Relaxed surfaces of RbN7Hf6 (P3m1)

Miller indices refer to the conventional cell with roughly a = 3.2 Å, c = 40.0 Å. A slab's termination, or an adsorbate's site, needn't be the most stable one. Unless it was free, the lattice is the bulk crystal's, which may come from another functional.

A (0001) slab (24 Hf, 28 N and 4 Rb atoms), relaxed in r2SCAN with the first 46 atoms held:
56
Lattice="3.2125 0 0 0 5.5642 0 0 0 55.9134" pbc="T T F"
N 0 0 12.707
N 1.606 2.782 12.707
Hf 1.606 0.927 14.027
Hf 0 3.709 14.027
N 0 1.855 15.234
N 1.606 4.637 15.234
Hf 0 0 16.628
Hf 1.606 2.782 16.628
N 0 1.855 18.029
N 1.606 4.637 18.029
Hf 1.606 0.927 19.311
Hf 0 3.709 19.311
N 0 0 20.531
N 1.606 2.782 20.531
Hf 0 1.855 21.935
Hf 1.606 4.637 21.935
N 0 0 23.338
N 1.606 2.782 23.338
Hf 1.606 0.927 24.611
Hf 0 3.709 24.611
N 0 1.855 25.83
N 1.606 4.637 25.83
Hf 0 0 27.231
Hf 1.606 2.782 27.231
N 0 1.855 28.626
N 1.606 4.637 28.626
Hf 1.606 0.927 29.924
Hf 0 3.709 29.924
N 0 0 31.116
N 1.606 2.782 31.116
Hf 0 1.855 32.52
Hf 1.606 4.637 32.52
N 0 0 33.881
N 1.606 2.782 33.881
Hf 1.606 0.927 35.296
Hf 0 3.709 35.296
N 0 1.855 36.293
N 1.606 4.637 36.293
Rb 0 0 38.564
Rb 1.606 2.782 38.564
N 1.606 0.927 40.883
N 0 3.709 40.883
Hf 0 1.855 41.857
Hf 1.606 4.637 41.857
N 0 0 43.291
N 1.606 2.782 43.291
Rb 0 5.498 8.029
N 1.606 0.906 10.27
N 0 3.729 10.315
Hf 0 1.863 11.171
Hf 1.606 4.629 11.242
Hf 0 3.721 44.687
Hf 1.606 0.914 44.768
N 0 1.878 45.708
N 1.606 4.614 45.667
Rb 1.606 2.855 47.755

A (10-13) slab (48 Hf, 56 N and 8 Rb atoms), relaxed in r2SCAN with the first 65 atoms held:
112
Lattice="3.2125 0 0 1.6063 40.8746 0 0 0 30.9468" pbc="T T F"
Rb 3.213 29.98 12.429
Hf 3.213 21.143 12.481
N 3.213 3.531 12.596
Hf 3.213 12.944 12.665
Hf 1.606 18.318 12.839
Hf 1.606 36.183 12.776
N 1.606 27.568 12.873
Hf 1.606 10.185 13.037
Hf 1.606 1.917 13.207
Hf 3.213 7.37 13.397
N 3.213 34.607 13.394
N 3.213 16.756 13.46
N 1.606 22.12 13.632
Hf 3.213 26.402 13.578
N 3.213 0.772 13.915
N 1.606 5.815 14.02
N 3.213 19.494 14.031
Hf 1.606 33.014 14.009
Hf 1.606 15.374 14.119
N 3.213 11.19 14.194
N 1.606 24.827 14.196
Rb 3.213 39.181 14.348
N 1.606 8.552 14.591
Hf 3.213 4.445 14.682
N 3.213 31.871 14.718
N 3.213 13.939 14.767
Hf 3.213 23.305 14.826
N 1.606 36.774 14.794
Hf 1.606 20.575 15.204
Rb 1.606 29.412 15.153
N 1.606 2.963 15.32
Hf 1.606 12.376 15.389
Hf 3.213 35.615 15.499
Hf 3.213 17.75 15.562
N 3.213 27 15.597
Hf 3.213 9.617 15.76
Hf 3.213 1.349 15.93
Hf 1.606 6.802 16.121
N 1.606 34.039 16.118
N 1.606 16.188 16.184
Hf 1.606 25.834 16.301
N 3.213 21.552 16.355
N 1.606 0.204 16.639
N 3.213 5.247 16.744
Hf 3.213 32.446 16.733
Hf 3.213 14.806 16.843
N 1.606 18.926 16.755
N 1.606 10.622 16.917
N 3.213 24.259 16.92
Rb 1.606 38.613 17.072
N 3.213 7.984 17.314
Hf 1.606 3.877 17.405
N 1.606 31.303 17.442
N 1.606 13.37 17.491
Hf 1.606 22.737 17.55
N 3.213 36.206 17.517
Hf 3.213 20.007 17.928
Rb 3.213 28.844 17.876
N 3.213 2.395 18.043
Hf 3.213 11.808 18.112
Hf 1.606 35.047 18.223
Hf 1.606 17.181 18.286
N 1.606 26.432 18.32
Hf 1.606 9.049 18.484
Hf 1.606 0.781 18.654
Rb 3.213 38.749 7.18
Hf 3.213 8.48 8.237
N 1.606 6.969 8.588
N 1.606 37.569 9.116
N 1.606 9.727 9.186
Hf 3.213 5.632 9.35
N 1.606 4.173 9.87
Hf 3.213 36.666 10.013
Hf 3.213 10.659 10.41
Hf 3.213 18.851 10.375
Hf 3.213 2.697 10.593
Hf 1.606 7.947 10.747
N 1.606 17.314 10.724
N 1.606 35.071 10.732
Rb 1.606 39.862 11.049
N 1.606 1.478 11.127
N 3.213 6.415 11.319
N 1.606 20.135 11.29
Hf 3.213 33.721 11.432
N 1.606 11.753 11.488
Hf 3.213 15.973 11.499
N 3.213 9.138 11.89
Hf 1.606 5.022 11.992
N 1.606 32.494 11.999
N 3.213 37.304 11.99
N 1.606 14.527 12.085
N 3.213 33.598 18.797
N 3.213 15.604 18.893
Hf 3.213 25.352 19.025
N 1.606 20.976 19.089
N 1.606 40.689 19.28
Hf 1.606 14.17 19.45
N 3.213 18.377 19.439
Hf 1.606 31.833 19.459
N 3.213 10.016 19.67
N 1.606 23.725 19.66
N 3.213 30.789 20.136
N 3.213 12.823 20.213
Hf 3.213 22.145 20.222
Hf 1.606 19.463 20.542
Hf 1.606 11.288 20.59
N 3.213 25.772 21.134
Rb 1.606 28.581 21.278
Hf 1.606 24.532 21.598
N 3.213 20.343 21.807
N 3.213 23.068 22.383
Hf 1.606 21.598 22.732

A (10-12) slab (48 Hf, 56 N and 8 Rb atoms), relaxed in r2SCAN with the first 62 atoms held:
112
Lattice="3.2125 0 0 0 40.3984 0 0 0 30.0297" pbc="T T F"
Hf 1.606 5.392 12.184
Hf 1.606 18.725 12.166
Hf 1.606 33.467 12.343
Rb 0 39.643 12.266
Hf 0 13.352 12.355
Hf 0 26.841 12.358
N 1.606 22.573 12.701
N 0 3.956 12.921
Hf 1.606 10.625 12.912
N 0 17.209 12.891
N 1.606 37.272 12.872
N 1.606 25.312 13.082
N 0 32.374 13.128
N 0 19.979 13.277
Hf 0 7.84 13.461
Hf 1.606 2.387 13.639
Hf 1.606 15.874 13.642
Rb 1.606 29.95 13.727
Hf 0 36.162 13.654
Hf 0 23.835 13.813
N 0 11.705 13.999
N 1.606 6.331 14.188
N 0 27.573 14.333
N 0 1.292 14.423
N 0 14.486 14.385
Hf 1.606 21.137 14.374
N 1.606 34.632 14.378
N 1.606 9.1 14.573
Hf 0 5.009 14.94
Hf 0 18.342 14.922
Rb 1.606 39.26 15.022
Hf 1.606 12.969 15.111
Hf 1.606 26.458 15.114
Hf 0 33.084 15.099
N 0 22.189 15.457
N 1.606 16.826 15.647
N 0 36.888 15.628
N 1.606 3.573 15.677
Hf 0 10.241 15.668
N 0 24.928 15.837
N 1.606 31.991 15.883
N 1.606 19.596 16.032
Hf 1.606 7.457 16.217
Hf 0 2.003 16.395
Hf 0 15.491 16.398
Hf 1.606 35.779 16.41
Rb 0 29.567 16.483
Hf 1.606 23.452 16.569
N 1.606 11.322 16.754
N 0 5.948 16.943
N 1.606 14.103 17.141
Hf 0 20.754 17.13
N 1.606 27.19 17.088
N 0 34.249 17.134
N 1.606 0.909 17.179
N 0 8.716 17.328
Hf 1.606 4.625 17.696
Hf 1.606 17.959 17.677
Rb 0 38.877 17.777
Hf 0 12.586 17.866
Hf 0 26.075 17.869
Hf 1.606 32.7 17.855
Hf 0 8.584 8.239
Rb 1.606 38.883 8.302
N 1.606 7.096 8.688
N 1.606 9.895 9.1
Hf 0 5.807 9.533
Hf 0 19.068 9.669
N 1.606 17.566 10.128
N 0 37.421 10.051
N 1.606 4.386 10.166
Hf 0 10.912 10.255
N 1.606 20.386 10.53
Hf 1.606 8.225 10.774
Hf 1.606 36.509 10.916
Hf 0 2.934 10.971
Hf 0 16.284 10.99
N 1.606 12.079 11.259
N 0 6.738 11.444
N 1.606 1.767 11.622
N 1.606 14.888 11.67
Hf 0 21.407 11.708
N 1.606 27.776 11.654
N 0 34.876 11.674
N 0 9.5 11.835
N 1.606 21.782 18.225
N 0 3.388 18.348
Hf 1.606 9.899 18.333
N 0 16.421 18.39
N 1.606 36.437 18.364
N 1.606 24.539 18.616
N 0 19.215 18.74
N 0 31.643 18.711
Hf 1.606 15.031 19.042
Hf 0 35.262 19.034
Hf 1.606 1.579 19.186
Hf 0 23.005 19.284
N 0 10.914 19.505
N 0 0.672 19.84
Hf 1.606 20.359 19.773
Rb 1.606 29.135 19.829
N 1.606 33.957 19.81
N 0 13.736 19.895
N 0 26.648 19.951
Hf 1.606 12.228 20.365
Hf 1.606 25.456 20.517
Hf 0 32.417 20.641
N 0 21.302 20.984
N 0 24.046 21.384
N 1.606 31.589 21.607
Hf 1.606 22.609 21.832
Rb 0 30.65 23.663

A (10-10) slab (48 Hf, 56 N and 8 Rb atoms), relaxed in r2SCAN with the first 46 atoms held:
112
Lattice="3.2125 0 0 0 40.0134 0 0 0 28.8832" pbc="T T F"
N 1.606 2.336 12.587
Hf 1.606 6.088 12.587
Hf 1.606 11.372 12.587
Hf 1.606 16.672 12.587
Hf 1.606 21.985 12.587
Hf 1.606 27.357 12.587
N 1.606 32.944 12.587
Hf 1.606 36.768 12.587
Rb 0 0.011 13.514
N 0 4.768 13.514
Hf 0 8.689 13.514
N 0 12.592 13.514
N 0 15.399 13.514
Hf 0 19.292 13.514
N 0 23.177 13.514
N 0 25.942 13.514
Rb 0 30.625 13.514
N 0 35.352 13.514
Hf 1.606 3.312 14.442
N 1.606 7.295 14.442
N 1.606 10.09 14.442
Hf 1.606 13.997 14.442
N 1.606 17.891 14.442
N 1.606 20.687 14.442
Hf 1.606 24.581 14.442
N 1.606 28.354 14.442
Hf 1.606 33.918 14.442
N 1.606 37.759 14.442
N 0 2.336 15.369
Hf 0 6.088 15.369
Hf 0 11.372 15.369
Hf 0 16.672 15.369
Hf 0 21.985 15.369
Hf 0 27.357 15.369
N 0 32.944 15.369
Hf 0 36.768 15.369
Rb 1.606 0.011 16.296
N 1.606 4.768 16.296
Hf 1.606 8.689 16.296
N 1.606 12.592 16.296
N 1.606 15.399 16.296
Hf 1.606 19.292 16.296
N 1.606 23.177 16.296
N 1.606 25.942 16.296
Rb 1.606 30.625 16.296
N 1.606 35.352 16.296
Hf 0 8.671 8.248
Hf 0 19.257 8.233
N 1.606 7.264 8.9
N 1.606 10.096 8.905
N 1.606 17.847 8.894
N 1.606 20.675 8.89
N 1.606 28.08 8.941
N 1.606 37.485 8.907
Hf 0 27.301 9.795
Hf 0 36.704 9.762
Rb 1.606 39.884 9.846
Hf 0 6.096 9.917
Hf 0 11.266 9.909
Hf 0 16.699 9.9
Hf 0 21.83 9.9
Rb 1.606 30.437 9.981
N 1.606 4.774 10.745
N 1.606 12.574 10.727
N 1.606 23.093 10.72
Hf 1.606 8.685 10.801
N 1.606 15.41 10.758
Hf 1.606 19.274 10.796
N 1.606 35.212 10.848
N 1.606 25.842 10.932
Hf 0 13.992 11.603
Hf 0 24.598 11.625
N 0 28.34 11.642
N 0 37.709 11.638
N 0 7.313 11.668
N 0 10.1 11.677
N 0 17.885 11.656
N 0 20.677 11.674
Hf 0 3.48 11.768
Hf 0 34.104 11.776
N 0 7.293 17.19
N 0 10.127 17.184
Hf 0 13.992 17.159
N 0 17.87 17.211
N 0 20.693 17.179
Hf 0 24.525 17.188
Hf 0 3.22 17.3
Hf 0 33.767 17.316
N 0 37.7 17.262
N 0 28.255 17.35
Hf 1.606 5.99 18.016
Hf 1.606 16.583 18.048
Hf 1.606 21.976 18.031
Hf 1.606 36.507 18.028
Hf 1.606 11.416 18.054
Hf 1.606 27.107 18.053
N 1.606 2.317 18.244
N 1.606 32.835 18.227
N 0 4.891 18.923
N 0 15.412 19.047
N 0 35.355 18.962
N 0 12.57 19.059
N 0 23.087 19.098
N 0 25.864 19.119
Hf 1.606 13.989 19.715
Hf 1.606 24.492 19.768
Rb 0 0.238 19.927
Rb 0 30.711 19.98
Hf 1.606 3.426 20.089
Hf 1.606 33.9 20.096
N 0 2.641 20.928
N 0 33.111 20.943

A (0001) slab (24 Hf, 28 N and 4 Rb atoms), relaxed in r2SCAN with the first 46 atoms held:
56
Lattice="3.2125 0 0 0 5.5642 0 0 0 55.9134" pbc="T T F"
N 0 0 12.677
N 1.606 2.782 12.677
Hf 1.606 0.927 14.093
Hf 0 3.709 14.093
N 0 1.855 15.084
N 1.606 4.637 15.084
Rb 0 0 17.349
Rb 1.606 2.782 17.349
N 1.606 0.927 19.674
N 0 3.709 19.674
Hf 0 1.855 20.65
Hf 1.606 4.637 20.65
N 0 0 22.106
N 1.606 2.782 22.106
Hf 1.606 0.927 23.427
Hf 0 3.709 23.427
N 0 1.855 24.633
N 1.606 4.637 24.633
Hf 0 0 26.027
Hf 1.606 2.782 26.027
N 0 1.855 27.428
N 1.606 4.637 27.428
Hf 1.606 0.927 28.71
Hf 0 3.709 28.71
N 0 0 29.93
N 1.606 2.782 29.93
Hf 0 1.855 31.335
Hf 1.606 4.637 31.335
N 0 0 32.737
N 1.606 2.782 32.737
Hf 1.606 0.927 34.01
Hf 0 3.709 34.01
N 0 1.855 35.229
N 1.606 4.637 35.229
Hf 0 0 36.63
Hf 1.606 2.782 36.63
N 0 1.855 38.025
N 1.606 4.637 38.025
Hf 1.606 0.927 39.323
Hf 0 3.709 39.323
N 0 0 40.515
N 1.606 2.782 40.515
Hf 0 1.855 41.919
Hf 1.606 4.637 41.919
N 0 0 43.28
N 1.606 2.782 43.28
Rb 0 5.494 8.178
N 1.606 0.905 10.255
N 0 3.731 10.296
Hf 0 1.868 11.188
Hf 1.606 4.626 11.266
Hf 0 3.719 44.702
Hf 1.606 0.916 44.783
N 0 1.877 45.706
N 1.606 4.615 45.662
Rb 1.606 2.854 47.841

A (10-11) slab (48 Hf, 56 N and 8 Rb atoms), relaxed in r2SCAN with the first 64 atoms held:
112
Lattice="3.2125 0 0 1.6063 40.11 0 0 0 30.5343" pbc="T T F"
N 1.606 2.009 12.135
Rb 1.606 30.359 12.247
N 3.213 17.59 12.289
Hf 1.606 5.752 12.395
N 3.213 20.38 12.483
N 1.606 35.074 12.575
Hf 1.606 11.023 12.762
Hf 3.213 24.264 12.753
Rb 1.606 39.735 12.899
N 3.213 28.029 13.015
Hf 1.606 16.31 13.129
N 3.213 4.37 13.229
Hf 3.213 33.579 13.4
Hf 3.213 8.282 13.501
Hf 1.606 21.611 13.498
N 3.213 37.411 13.667
N 3.213 12.175 13.772
Hf 1.606 26.97 13.871
N 3.213 14.976 13.966
Hf 1.606 2.854 14.053
Hf 3.213 18.86 14.236
N 1.606 6.827 14.329
N 1.606 32.543 14.258
N 1.606 9.615 14.523
N 3.213 22.735 14.506
Hf 1.606 36.358 14.523
N 3.213 25.494 14.698
Hf 1.606 13.513 14.794
N 3.213 1.816 14.91
Rb 3.213 30.166 15.022
N 1.606 17.397 15.064
Hf 3.213 5.559 15.171
N 1.606 20.187 15.258
N 3.213 34.881 15.35
Hf 3.213 10.83 15.537
Hf 1.606 24.071 15.528
Rb 3.213 39.542 15.674
N 1.606 27.836 15.79
Hf 3.213 16.117 15.905
N 1.606 4.177 16.004
Hf 1.606 33.386 16.176
Hf 1.606 8.089 16.276
Hf 3.213 21.418 16.273
N 1.606 37.218 16.442
N 1.606 11.982 16.547
Hf 3.213 26.777 16.646
N 1.606 14.783 16.742
Hf 3.213 2.661 16.828
Hf 1.606 18.667 17.012
N 3.213 32.35 17.033
N 3.213 6.634 17.105
N 3.213 9.422 17.299
N 1.606 22.542 17.281
Hf 3.213 36.165 17.299
N 1.606 25.301 17.473
Hf 3.213 13.32 17.57
N 1.606 1.623 17.686
N 3.213 17.204 17.84
Rb 1.606 29.973 17.798
Hf 1.606 5.366 17.946
N 3.213 19.994 18.034
N 1.606 34.688 18.126
Hf 1.606 10.637 18.313
Hf 3.213 23.878 18.304
Hf 3.213 8.625 8.243
N 1.606 7.173 8.799
N 1.606 9.999 9.003
Hf 3.213 19.193 8.964
Rb 3.213 38.76 9.023
N 1.606 17.741 9.526
Hf 3.213 5.943 9.733
N 1.606 20.564 9.716
Hf 3.213 11.102 10.083
N 1.606 28.124 10.395
N 1.606 4.567 10.481
Hf 3.213 16.528 10.454
Hf 1.606 8.461 10.793
Hf 3.213 21.651 10.804
N 1.606 37.464 10.83
N 1.606 12.35 10.986
Hf 3.213 27.225 11.091
N 1.606 15.18 11.218
Hf 3.213 3.158 11.377
Hf 1.606 19.034 11.522
N 3.213 7.029 11.563
N 1.606 22.842 11.718
N 3.213 9.814 11.765
Hf 3.213 36.575 11.758
Hf 3.213 13.702 11.959
N 1.606 25.58 12.139
Hf 1.606 15.849 18.573
N 3.213 4.198 18.685
N 3.213 27.551 18.677
Hf 1.606 21.24 18.935
Hf 3.213 33.03 19.052
Rb 1.606 39.359 19.237
Hf 1.606 26.368 19.308
N 3.213 36.888 19.255
N 3.213 11.755 19.357
N 3.213 14.613 19.511
Hf 1.606 2.524 19.639
N 1.606 32.009 19.871
Hf 1.606 35.703 19.947
Hf 1.606 13.142 20.093
N 3.213 22.293 20.079
N 3.213 25.065 20.306
N 3.213 1.746 20.449
N 3.213 34.439 20.779
Hf 1.606 23.644 20.852
Rb 3.213 29.783 21.458
Hf 1.606 32.94 21.817
N 3.213 32.08 22.6
